Relaxed structures: P6/mmm LaZn5(10-10) on Pna21 ZnGeN2(120)

3 cells of LaZn5(10-10) on 1 of ZnGeN2(120), with [1-210] along [001]; the film is strained by +0.7% and −4.2% in the plane and +1.8% along its normal. The learned potential PET-MAD placed the film on the substrate, for up to three pairs of terminations. DFT then relaxed up to 6 Å on each side of the interface, with the rest of the substrate held and the rest of the film rigid, and the same atoms of each slab alone.

The interface (28 Ge, 9 La, 56 N and 73 Zn atoms), relaxed in r2SCAN+rVV10:
166
Lattice="5.1819 0 0 0 12.6315 0 0 0 46.08" pbc="T T F"
N 3.259 1.27 6.883
N 3.144 10.575 6.944
N 3.312 4.528 7.109
N 3.149 7.552 7.166
Zn 4.992 10.712 7.227
Ge 4.92 1.263 7.304
Zn 5.046 7.581 7.315
Ge 5.034 4.415 7.361
Zn 2.563 12.243 7.709
N 0.6 2.831 7.756
Zn 2.576 2.815 7.84
N 0.751 5.887 7.837
Ge 2.614 6.019 7.933
Ge 2.618 9.168 7.899
N 0.573 12.432 7.986
N 0.742 9.143 8.075
N 3.135 5.905 9.745
N 3.318 9.197 9.679
Ge 5.167 9.221 9.79
Ge 5.171 12.347 9.803
N 3.325 12.457 9.807
N 3.146 2.844 9.894
Zn 5.16 2.831 9.902
Zn 5.158 6.048 9.864
N 0.58 10.79 10.596
N 0.744 1.166 10.673
Ge 2.61 1.251 10.713
Ge 2.598 4.423 10.718
Zn 2.601 7.632 10.698
Zn 2.614 10.775 10.692
N 0.73 4.434 10.824
N 0.569 7.736 10.753
N 3.322 4.525 12.422
N 3.152 1.218 12.504
Ge 0 4.523 12.533
Ge 0 7.679 12.53
Zn 0.004 10.805 12.545
Zn 0.004 1.337 12.554
N 3.322 7.778 12.583
N 3.152 10.791 12.673
N 0.561 6.105 13.347
N 0.731 9.119 13.438
Zn 2.595 2.927 13.466
N 0.561 3.047 13.517
Zn 2.595 6.091 13.476
Ge 2.591 9.217 13.49
Ge 2.591 12.373 13.487
N 0.731 12.371 13.599
N 3.322 12.472 15.186
Ge 0 2.995 15.295
N 3.322 3.093 15.347
Zn 0.004 6.121 15.309
N 3.152 9.165 15.269
Zn 0.004 9.284 15.319
Ge 0 12.47 15.298
N 3.152 6.107 15.438
N 0.561 1.421 16.112
Zn 2.595 1.407 16.241
N 0.731 4.434 16.202
Zn 2.595 10.874 16.231
Ge 2.591 4.533 16.255
Ge 2.591 7.689 16.252
N 0.561 10.994 16.281
N 0.731 7.687 16.363
N 3.152 4.481 18.033
N 3.322 7.787 17.951
Zn 0.004 1.437 18.073
Zn 0.004 4.6 18.083
Ge 0 7.786 18.062
Ge 0 10.942 18.059
N 3.322 11.04 18.112
N 3.152 1.423 18.202
N 0.561 9.368 18.876
Ge 2.591 3.005 19.016
Zn 2.595 6.19 18.995
N 0.561 6.31 19.045
Zn 2.595 9.354 19.005
N 0.731 12.381 18.967
Ge 2.591 12.48 19.019
N 0.731 3.003 19.128
N 3.318 3.102 20.723
Ge 5.177 3.101 20.816
Ge 5.181 6.257 20.812
Zn 0.004 9.373 20.835
N 3.154 12.431 20.79
Zn 0 12.551 20.835
N 3.322 6.34 20.893
N 3.153 9.346 20.959
N 0.571 4.681 21.625
N 0.735 7.685 21.723
Ge 2.588 10.94 21.739
Zn 2.591 1.501 21.772
N 0.557 1.632 21.795
Zn 2.605 4.66 21.82
Ge 2.595 7.782 21.809
N 0.733 10.959 21.84
N 3.337 11.024 23.427
Zn 5.179 4.748 23.526
Ge 0.015 11.006 23.549
Ge 5.17 1.589 23.56
N 3.144 7.74 23.601
Zn 5.181 7.772 23.581
N 3.304 1.611 23.663
N 3.147 4.665 23.805
N 0.571 12.618 24.346
N 0.689 2.999 24.54
Zn 2.577 9.494 24.517
N 0.553 9.553 24.517
Zn 2.611 12.522 24.559
Ge 2.605 3.052 24.673
Ge 2.565 6.278 24.682
N 0.67 6.253 24.784
La 0.087 4.555 26.479
La 0.184 8.553 26.522
La 0.179 0.365 26.687
Zn 2.828 10.891 26.852
Zn 2.822 2.498 27.041
Zn 2.855 6.592 27.07
Zn 2.755 0.347 28.445
Zn 2.756 8.769 28.391
Zn 2.692 4.559 28.51
Zn 1.458 10.859 29.14
Zn 1.441 2.444 29.195
Zn 4.051 2.458 29.244
Zn 1.447 6.66 29.207
Zn 4.051 10.861 29.2
Zn 4.041 6.649 29.291
Zn 0.178 0.33 29.914
Zn 0.185 4.556 29.889
Zn 0.178 8.762 29.856
Zn 0.168 10.853 31.53
La 2.766 0.332 31.598
Zn 0.164 2.442 31.567
La 2.767 4.542 31.624
Zn 0.157 6.66 31.571
La 2.764 8.77 31.585
Zn 0.174 0.337 33.243
Zn 0.174 4.548 33.243
Zn 0.174 8.758 33.243
Zn 1.471 2.441 33.994
Zn 4.062 2.439 33.993
Zn 4.062 6.649 33.993
Zn 1.471 6.652 33.994
Zn 1.471 10.862 33.994
Zn 4.062 10.86 33.993
Zn 2.766 0.336 34.703
Zn 2.766 4.547 34.703
Zn 2.766 8.757 34.703
La 0.176 0.331 36.328
Zn 2.76 2.439 36.325
La 0.176 4.541 36.328
Zn 2.76 6.649 36.325
La 0.176 8.752 36.328
Zn 2.76 10.86 36.325
Zn 2.758 0.323 38.482
Zn 2.758 4.533 38.482
Zn 2.758 8.744 38.482
Zn 1.423 2.428 38.558
Zn 4.093 2.428 38.557
Zn 1.423 6.638 38.558
Zn 4.093 6.639 38.557
Zn 1.423 10.849 38.558
Zn 4.093 10.849 38.557
Zn 0.163 0.322 39.335
Zn 0.163 4.532 39.335
Zn 0.163 8.743 39.335

The strained slab of P6/mmm LaZn5(10-10) alone (9 La and 45 Zn atoms), relaxed in r2SCAN+rVV10:
54
Lattice="5.1819 0 0 0 12.6315 0 0 0 25.6" pbc="T T F"
La 0.172 0.345 6.52
La 0.172 4.555 6.52
La 0.172 8.766 6.52
Zn 2.762 2.45 6.596
Zn 2.762 6.661 6.596
Zn 2.762 10.871 6.596
Zn 2.763 0.345 8.121
Zn 2.763 4.556 8.121
Zn 2.763 8.766 8.121
Zn 1.458 2.45 8.909
Zn 4.068 2.45 8.908
Zn 1.458 6.661 8.909
Zn 4.068 6.661 8.908
Zn 1.458 10.871 8.909
Zn 4.068 10.871 8.908
Zn 0.173 0.345 9.644
Zn 0.173 4.556 9.644
Zn 0.173 8.766 9.644
La 2.764 0.345 11.269
Zn 0.173 2.451 11.279
La 2.764 4.556 11.269
Zn 0.173 6.662 11.279
La 2.764 8.766 11.269
Zn 0.173 10.872 11.279
Zn 0.173 0.348 12.935
Zn 0.173 4.559 12.935
Zn 0.173 8.769 12.935
Zn 4.061 2.45 13.685
Zn 1.47 2.452 13.686
Zn 1.47 6.663 13.686
Zn 4.061 6.66 13.685
Zn 1.47 10.873 13.686
Zn 4.061 10.871 13.685
Zn 2.765 0.347 14.395
Zn 2.765 4.558 14.395
Zn 2.765 8.768 14.395
La 0.174 0.342 16.02
Zn 2.759 2.45 16.016
La 0.174 4.552 16.02
Zn 2.759 6.66 16.016
La 0.174 8.763 16.02
Zn 2.759 10.871 16.016
Zn 2.757 0.334 18.174
Zn 1.421 2.439 18.25
Zn 4.091 2.439 18.248
Zn 2.757 4.544 18.174
Zn 1.421 6.649 18.25
Zn 4.091 6.65 18.248
Zn 2.757 8.755 18.174
Zn 1.421 10.86 18.25
Zn 4.091 10.86 18.248
Zn 0.162 0.333 19.027
Zn 0.162 4.543 19.027
Zn 0.162 8.754 19.027

The interface (28 Ge, 9 La, 56 N and 73 Zn atoms), relaxed in r2SCAN+rVV10:
166
Lattice="5.1819 0 0 0 12.6315 0 0 0 46.08" pbc="T T F"
N 3.259 1.27 6.949
N 3.144 10.575 7.009
N 3.312 4.528 7.174
N 3.149 7.552 7.231
Zn 4.992 10.712 7.293
Ge 4.92 1.263 7.37
Ge 5.034 4.415 7.427
Zn 5.046 7.581 7.38
N 0.6 2.831 7.821
Zn 2.563 12.243 7.774
Zn 2.576 2.815 7.905
N 0.751 5.887 7.902
Ge 2.614 6.019 7.998
Ge 2.618 9.168 7.965
N 0.742 9.143 8.14
N 0.573 12.432 8.051
N 3.318 9.197 9.745
N 3.135 5.905 9.811
Zn 5.158 6.048 9.929
Ge 5.167 9.221 9.856
Ge 5.171 12.347 9.868
N 3.325 12.457 9.872
N 3.146 2.844 9.959
Zn 5.16 2.831 9.968
N 0.744 1.166 10.738
N 0.58 10.79 10.661
Ge 2.61 1.251 10.779
Ge 2.598 4.423 10.783
Zn 2.601 7.632 10.764
N 0.569 7.736 10.818
Zn 2.614 10.775 10.757
N 0.73 4.434 10.889
N 3.322 4.525 12.487
N 3.152 1.218 12.569
Zn 0.004 1.337 12.62
Ge 0 4.523 12.599
Ge 0 7.679 12.596
N 3.322 7.778 12.648
Zn 0.004 10.805 12.61
N 3.152 10.791 12.739
N 0.561 6.105 13.413
Zn 2.595 2.927 13.532
Zn 2.595 6.091 13.542
N 0.731 9.119 13.503
N 0.561 3.047 13.582
Ge 2.591 9.217 13.556
Ge 2.591 12.373 13.553
N 0.731 12.371 13.664
N 3.152 9.165 15.334
N 3.322 12.472 15.252
Ge 0 2.995 15.36
N 3.322 3.093 15.413
Zn 0.004 6.121 15.374
Zn 0.004 9.284 15.384
Ge 0 12.47 15.363
N 3.152 6.107 15.503
N 0.561 1.421 16.177
Zn 2.595 1.407 16.306
N 0.731 4.434 16.268
Ge 2.591 4.533 16.32
Ge 2.591 7.689 16.317
Zn 2.595 10.874 16.296
N 0.561 10.994 16.346
N 0.731 7.687 16.429
N 3.322 7.787 18.016
Zn 0.004 1.437 18.139
N 3.152 4.481 18.098
Zn 0.004 4.6 18.148
Ge 0 7.786 18.128
Ge 0 10.942 18.125
N 3.322 11.04 18.177
N 3.152 1.423 18.268
N 0.561 9.368 18.941
N 0.731 12.381 19.032
Ge 2.591 3.005 19.082
Zn 2.595 6.19 19.061
N 0.561 6.31 19.111
Zn 2.595 9.354 19.07
Ge 2.591 12.48 19.084
N 0.731 3.003 19.193
N 3.324 3.095 20.769
N 3.174 12.427 20.849
Ge 5.18 3.105 20.894
Ge 5.177 6.263 20.898
N 3.319 6.359 20.919
Zn 0.013 9.377 20.913
Zn 0.021 12.546 20.91
N 3.161 9.368 21.02
N 0.542 4.685 21.729
Zn 2.606 1.496 21.804
Zn 2.573 4.668 21.77
N 0.723 7.694 21.833
Ge 2.586 7.791 21.821
Ge 2.618 10.956 21.83
N 0.579 1.635 21.871
N 0.76 10.946 21.94
N 3.373 11.042 23.531
Ge 0.033 1.512 23.649
N 3.153 7.726 23.589
N 3.338 1.625 23.657
Zn 0.011 4.718 23.723
N 3.108 4.67 23.687
Ge 0.07 11.081 23.659
Zn 0.026 7.881 23.781
Zn 2.515 9.403 24.456
N 0.66 12.625 24.468
Ge 2.627 3.107 24.597
Ge 2.58 6.237 24.601
N 0.71 2.948 24.658
Zn 2.67 12.606 24.673
N 0.587 9.665 24.754
N 0.725 6.276 24.874
Zn 4.299 9.844 26.046
Zn 4.481 2.884 26.151
Zn 4.409 6.289 26.188
Zn 4.055 0.003 27.141
La 1.711 10.577 27.369
La 1.826 2.182 27.471
La 1.775 6.37 27.58
Zn 4.227 8.346 27.847
Zn 4.351 4.409 27.925
Zn 4.375 2.15 29.2
Zn 4.301 10.606 29.163
Zn 4.332 6.396 29.386
Zn 0.42 0.044 29.758
Zn 3.009 0.067 29.849
Zn 2.973 4.248 30.017
Zn 0.403 8.537 30.044
Zn 2.97 8.529 30.03
Zn 0.421 4.258 30.123
Zn 1.692 10.653 30.632
Zn 1.689 2.103 30.66
Zn 1.692 6.403 30.727
Zn 1.683 0.08 32.375
La 4.272 2.181 32.376
Zn 1.683 4.29 32.375
La 4.272 6.392 32.376
Zn 1.683 8.501 32.375
La 4.272 10.602 32.376
Zn 1.682 2.187 34.01
Zn 1.682 6.398 34.01
Zn 1.682 10.608 34.01
Zn 0.391 0.08 34.716
Zn 2.97 0.079 34.713
Zn 0.391 4.291 34.716
Zn 2.97 4.29 34.713
Zn 0.391 8.501 34.716
Zn 2.97 8.5 34.713
Zn 4.268 2.186 35.467
Zn 4.268 6.397 35.467
Zn 4.268 10.607 35.467
Zn 4.264 0.08 36.992
Zn 4.264 4.29 36.992
Zn 4.264 8.501 36.992
La 1.677 2.184 37.162
La 1.677 6.395 37.162
La 1.677 10.605 37.162
Zn 4.266 2.183 38.951
Zn 4.266 6.393 38.951
Zn 4.266 10.604 38.951
Zn 0.425 0.076 39.241
Zn 2.922 0.076 39.246
Zn 0.425 4.287 39.241
Zn 2.922 4.287 39.246
Zn 0.425 8.497 39.241
Zn 2.922 8.497 39.246

The strained slab of P6/mmm LaZn5(10-10) alone (9 La and 45 Zn atoms), relaxed in r2SCAN+rVV10:
54
Lattice="5.1819 0 0 0 12.6315 0 0 0 26.88" pbc="T T F"
Zn 4.324 2.172 6.774
Zn 4.325 6.378 6.774
Zn 4.326 10.591 6.776
Zn 4.324 0.069 8.331
Zn 4.324 4.279 8.332
Zn 4.324 8.489 8.331
La 1.734 2.177 8.352
La 1.734 6.389 8.352
La 1.734 10.599 8.352
Zn 4.325 2.176 10.012
Zn 4.325 6.386 10.012
Zn 4.325 10.597 10.012
Zn 0.453 0.071 10.684
Zn 3.016 0.071 10.686
Zn 0.453 4.281 10.684
Zn 3.016 4.281 10.686
Zn 0.453 8.492 10.684
Zn 3.016 8.492 10.685
Zn 1.734 2.176 11.449
Zn 1.734 6.387 11.449
Zn 1.734 10.598 11.449
Zn 1.736 0.073 13.116
La 4.325 2.174 13.117
Zn 1.736 4.284 13.116
La 4.325 6.385 13.117
Zn 1.736 8.494 13.116
La 4.325 10.595 13.117
Zn 1.734 2.18 14.751
Zn 1.734 6.391 14.751
Zn 1.734 10.601 14.751
Zn 0.443 0.073 15.457
Zn 3.022 0.073 15.454
Zn 0.443 4.284 15.457
Zn 3.022 4.283 15.454
Zn 0.443 8.494 15.457
Zn 3.022 8.494 15.454
Zn 4.32 2.179 16.209
Zn 4.32 6.39 16.209
Zn 4.32 10.6 16.209
Zn 4.317 0.073 17.733
Zn 4.317 4.283 17.733
Zn 4.317 8.494 17.733
La 1.73 2.178 17.903
La 1.73 6.388 17.903
La 1.73 10.599 17.903
Zn 4.319 2.176 19.692
Zn 4.319 6.386 19.692
Zn 4.319 10.597 19.692
Zn 0.478 0.07 19.982
Zn 2.975 0.069 19.987
Zn 0.478 4.28 19.982
Zn 2.975 4.28 19.987
Zn 0.478 8.491 19.982
Zn 2.975 8.49 19.987

The interface (28 Ge, 9 La, 56 N and 73 Zn atoms), relaxed in r2SCAN+rVV10:
166
Lattice="5.1819 0 0 0 12.6315 0 0 0 44.8" pbc="T T F"
N 3.259 1.27 6.501
N 3.144 10.575 6.561
N 3.312 4.528 6.726
N 3.149 7.552 6.783
Zn 4.992 10.712 6.845
Ge 4.92 1.263 6.922
Zn 5.046 7.581 6.932
Ge 5.034 4.415 6.979
Zn 2.563 12.243 7.326
N 0.6 2.831 7.373
Zn 2.576 2.815 7.457
N 0.751 5.887 7.454
Ge 2.618 9.168 7.517
Ge 2.614 6.019 7.55
N 0.573 12.432 7.603
N 0.742 9.143 7.692
N 3.318 9.197 9.297
N 3.135 5.905 9.363
Ge 5.167 9.221 9.408
Ge 5.171 12.347 9.42
N 3.325 12.457 9.425
N 3.146 2.844 9.511
Zn 5.16 2.831 9.52
Zn 5.158 6.048 9.481
N 0.58 10.79 10.213
N 0.744 1.166 10.29
Ge 2.61 1.251 10.331
Ge 2.598 4.423 10.335
Zn 2.601 7.632 10.316
Zn 2.614 10.775 10.309
N 0.73 4.434 10.441
N 0.569 7.736 10.37
N 3.322 4.525 12.039
N 3.152 1.218 12.121
Ge 0 7.679 12.148
Zn 0.004 1.337 12.172
Ge 0 4.523 12.151
N 3.322 7.778 12.2
Zn 0.004 10.805 12.162
N 3.152 10.791 12.291
N 0.561 6.105 12.965
Zn 2.595 2.927 13.084
N 0.561 3.047 13.134
Zn 2.595 6.091 13.094
N 0.731 9.119 13.055
Ge 2.591 9.217 13.108
Ge 2.591 12.373 13.105
N 0.731 12.371 13.216
N 3.322 12.472 14.803
Ge 0 2.995 14.912
Zn 0.004 6.121 14.926
N 3.152 9.165 14.886
Zn 0.004 9.284 14.936
Ge 0 12.47 14.915
N 3.322 3.093 14.965
N 3.152 6.107 15.055
N 0.561 1.421 15.729
N 0.731 4.434 15.82
Zn 2.595 10.874 15.848
Zn 2.595 1.407 15.858
Ge 2.591 4.533 15.872
Ge 2.591 7.689 15.869
N 0.561 10.994 15.898
N 0.731 7.687 15.981
N 3.322 7.787 17.568
Zn 0.004 1.437 17.691
N 3.152 4.481 17.65
Zn 0.004 4.6 17.7
Ge 0 7.786 17.679
Ge 0 10.942 17.677
N 3.322 11.04 17.729
N 3.152 1.423 17.82
N 0.561 9.368 18.494
Ge 2.591 3.005 18.634
Zn 2.595 6.19 18.613
Zn 2.595 9.354 18.622
N 0.731 12.381 18.584
Ge 2.591 12.48 18.637
N 0.731 3.003 18.745
N 0.561 6.31 18.663
N 3.326 3.105 20.334
Ge 0.002 3.107 20.431
Ge 0.002 6.257 20.437
N 3.15 12.426 20.415
N 3.325 6.345 20.498
Zn 0.001 9.365 20.465
Zn 5.179 12.548 20.45
N 3.144 9.353 20.59
N 0.577 4.679 21.243
Zn 2.607 1.512 21.377
N 0.574 1.63 21.395
Zn 2.61 4.669 21.414
N 0.728 7.679 21.357
Ge 2.587 7.773 21.418
Ge 2.573 10.943 21.375
N 0.717 10.965 21.475
N 3.301 11.03 23.089
Ge 0.032 1.587 23.164
Zn 0.056 4.686 23.18
N 3.145 7.725 23.202
Ge 5.166 11.005 23.18
N 3.348 1.635 23.262
Zn 0.002 7.754 23.271
N 3.197 4.683 23.373
N 0.551 12.624 23.971
N 0.796 2.985 24.112
Zn 2.507 9.439 24.069
N 0.537 9.53 24.091
Zn 2.57 12.58 24.127
Ge 2.678 3.094 24.24
Ge 2.612 6.261 24.276
N 0.744 6.204 24.368
Zn 4.981 0.413 25.804
Zn 5.038 4.937 25.767
Zn 4.899 9.168 25.808
Zn 0.892 2.702 26.354
Zn 0.922 7.008 26.543
Zn 3.604 2.775 26.567
Zn 3.585 6.898 26.579
Zn 3.598 11.153 26.691
Zn 2.329 0.626 26.932
Zn 2.351 9.035 26.947
Zn 1.002 11.113 26.885
Zn 2.284 4.813 27.207
La 4.938 0.656 28.837
Zn 2.376 2.683 28.838
La 4.92 4.782 28.874
Zn 2.366 6.904 28.867
La 4.936 8.959 28.862
Zn 2.414 11.123 28.977
Zn 2.345 0.6 30.538
Zn 2.335 4.796 30.537
Zn 2.343 9.001 30.534
Zn 1.052 2.692 31.274
Zn 3.642 2.695 31.275
Zn 1.052 6.903 31.274
Zn 3.642 6.905 31.275
Zn 1.052 11.113 31.274
Zn 3.642 11.116 31.275
Zn 4.935 0.591 32.024
Zn 4.935 4.801 32.024
Zn 4.935 9.012 32.024
La 2.344 0.587 33.618
Zn 4.939 2.692 33.622
La 2.344 4.797 33.618
Zn 4.939 6.903 33.622
La 2.344 9.008 33.618
Zn 4.939 11.113 33.622
Zn 4.934 0.587 35.249
Zn 4.934 4.798 35.249
Zn 4.934 9.008 35.249
Zn 1.026 2.691 35.975
Zn 3.655 2.692 35.963
Zn 1.026 6.902 35.975
Zn 3.655 6.902 35.963
Zn 1.026 11.112 35.975
Zn 3.655 11.113 35.963
Zn 2.346 0.587 36.724
Zn 2.346 4.797 36.724
Zn 2.346 9.008 36.724
Zn 2.341 2.69 38.228
Zn 2.341 6.901 38.228
Zn 2.341 11.111 38.228
La 4.937 0.585 38.371
La 4.937 4.796 38.371
La 4.937 9.006 38.371

The strained slab of P6/mmm LaZn5(10-10) alone (9 La and 45 Zn atoms), relaxed in r2SCAN+rVV10:
54
Lattice="5.1819 0 0 0 12.6315 0 0 0 25.6" pbc="T T F"
Zn 4.974 0.587 6.513
Zn 4.974 4.797 6.513
Zn 4.974 9.008 6.513
Zn 2.384 0.587 6.931
Zn 2.384 4.797 6.931
Zn 2.384 9.008 6.931
Zn 1.087 2.692 7.261
Zn 3.681 2.692 7.261
Zn 1.087 6.903 7.261
Zn 3.681 6.903 7.261
Zn 1.087 11.113 7.261
Zn 3.681 11.113 7.261
La 4.976 0.589 9.506
Zn 2.385 2.695 9.545
La 4.976 4.8 9.506
Zn 2.385 6.905 9.545
La 4.976 9.01 9.506
Zn 2.385 11.116 9.545
Zn 2.385 0.59 11.166
Zn 2.385 4.801 11.166
Zn 2.385 9.011 11.166
Zn 1.09 2.695 11.925
Zn 3.68 2.697 11.926
Zn 1.09 6.905 11.925
Zn 3.68 6.908 11.926
Zn 1.09 11.116 11.925
Zn 3.68 11.118 11.926
Zn 4.973 0.593 12.675
Zn 4.973 4.804 12.675
Zn 4.973 9.014 12.675
La 2.382 0.589 14.269
Zn 4.977 2.695 14.274
La 2.382 4.8 14.269
Zn 4.977 6.905 14.274
La 2.382 9.01 14.269
Zn 4.977 11.116 14.274
Zn 4.972 0.59 15.901
Zn 4.972 4.8 15.901
Zn 4.972 9.011 15.901
Zn 1.064 2.694 16.627
Zn 3.693 2.694 16.615
Zn 1.064 6.904 16.627
Zn 3.693 6.905 16.615
Zn 1.064 11.115 16.627
Zn 3.693 11.115 16.615
Zn 2.384 0.589 17.375
Zn 2.384 4.8 17.375
Zn 2.384 9.01 17.375
Zn 2.379 2.693 18.879
Zn 2.379 6.903 18.879
Zn 2.379 11.114 18.879
La 4.976 0.588 19.022
La 4.976 4.798 19.022
La 4.976 9.009 19.022
